Relaxed surfaces of Hf2N2ScC2Zr (Pmma)

Miller indices refer to the conventional cell with roughly a = 4.6 Å, b = 4.6 Å, c = 9.2 Å. A slab's termination, or an adsorbate's site, needn't be the most stable one. Unless it was free, the lattice is the bulk crystal's, which may come from another functional.

A (100) slab (8 C, 8 Hf, 8 N, 4 Sc and 4 Zr atoms), relaxed in RPBE:
32
Lattice="4.6263 0 0 0 9.2921 0 0 0 21.9453" pbc="T T F"
C 2.313 1.196 7.445
N 0 3.499 7.548
C 0 8.139 7.474
Hf 0 1.161 7.58
Zr 2.313 3.473 7.629
Sc 0 5.802 7.59
N 2.313 5.803 7.552
Hf 2.313 8.113 7.578
C 0 1.175 9.798
Hf 2.313 1.151 9.835
Sc 0 3.482 9.832
N 2.313 3.498 9.776
N 0 5.79 9.804
Zr 2.313 5.828 9.833
Hf 0 8.129 9.826
C 2.313 8.113 9.793
Hf 0 1.163 12.119
N 0 3.502 12.141
Zr 2.313 3.464 12.112
Sc 0 5.81 12.113
C 0 8.117 12.148
Hf 2.313 8.141 12.11
C 2.313 1.179 12.152
N 2.313 5.794 12.169
Zr 2.313 5.819 14.316
Hf 2.313 1.179 14.368
Sc 0 3.49 14.356
N 2.313 3.489 14.393
N 0 5.793 14.397
Hf 0 8.131 14.365
C 0 1.153 14.471
C 2.313 8.096 14.501

A (100) slab with H added as an adsorbate (16 C, 1 H, 16 Hf, 16 N, 8 Sc and 8 Zr atoms), relaxed in RPBE with the first 32 atoms held:
65
Lattice="9.2526 0 0 0 9.2921 0 0 0 21.9453" pbc="T T F"
C 2.313 1.196 6.195
C 6.939 1.196 6.195
C 0 8.139 6.224
C 4.626 8.139 6.224
Hf 0 1.161 6.33
Hf 4.626 1.161 6.33
N 0 3.499 6.298
N 4.626 3.499 6.298
Sc 0 5.802 6.34
N 2.313 5.803 6.302
Sc 4.626 5.802 6.34
N 6.939 5.803 6.302
Hf 2.313 8.113 6.328
Hf 6.939 8.113 6.328
Zr 2.313 3.473 6.379
Zr 6.939 3.473 6.379
C 0 1.175 8.548
C 4.626 1.175 8.548
N 2.313 3.498 8.526
N 6.939 3.498 8.526
C 2.313 8.113 8.543
C 6.939 8.113 8.543
Hf 2.313 1.151 8.585
Hf 6.939 1.151 8.585
Sc 0 3.482 8.582
Sc 4.626 3.482 8.582
N 0 5.79 8.554
Zr 2.313 5.828 8.583
N 4.626 5.79 8.554
Zr 6.939 5.828 8.583
Hf 0 8.129 8.576
Hf 4.626 8.129 8.576
Hf 4.625 1.158 10.843
Zr 2.323 3.466 10.843
Zr 6.93 3.467 10.844
Sc 0.001 5.806 10.836
Sc 4.626 5.805 10.842
Hf 0 1.164 10.86
C 2.31 1.176 10.911
C 6.941 1.176 10.909
N -0.001 3.5 10.901
N 4.626 3.502 10.885
N 2.316 5.789 10.915
N 6.937 5.788 10.916
C 0 8.118 10.913
Hf 2.316 8.136 10.853
C 4.626 8.111 10.893
Hf 6.937 8.135 10.853
Hf 2.365 1.172 13.101
Hf 6.887 1.173 13.098
N 2.318 3.491 13.149
Sc 4.627 3.496 13.092
N 6.933 3.49 13.148
Sc 0.003 3.553 13.069
N 0 5.787 13.147
Zr 2.335 5.805 13.055
N 4.626 5.79 13.144
Zr 6.918 5.805 13.055
Hf 0.001 8.062 13.101
Hf 4.627 8.116 13.106
C 4.627 1.153 13.222
C 0.002 1.152 13.293
C 2.317 8.085 13.254
C 6.934 8.085 13.254
H 9.205 1.441 14.384
